Relaxed crystal structures

RuSb (P213), relaxed in r2SCAN:
{"group": "P2_13", "cell": {"a": 5.306}, "sites": [["Ru", "4a", 0.1033, 0.1033, 0.1033], ["Sb", "4a", 0.8258, 0.8258, 0.8258]]}

WSi (P213), relaxed in PBEsol:
{"group": "P2_13", "cell": {"a": 4.847}, "sites": [["W", "4a", 0.1375, 0.1375, 0.1375], ["Si", "4a", 0.8477, 0.8477, 0.8477]]}

PtAl (P213), relaxed in PBEsol:
{"group": "P2_13", "cell": {"a": 4.869}, "sites": [["Pt", "4a", 0.1541, 0.1541, 0.1541], ["Al", "4a", 0.8442, 0.8442, 0.8442]]}

RhSi (P213), relaxed in PBEsol:
{"group": "P2_13", "cell": {"a": 4.672}, "sites": [["Rh", "4a", 0.1526, 0.1526, 0.1526], ["Si", "4a", 0.8422, 0.8422, 0.8422]]}
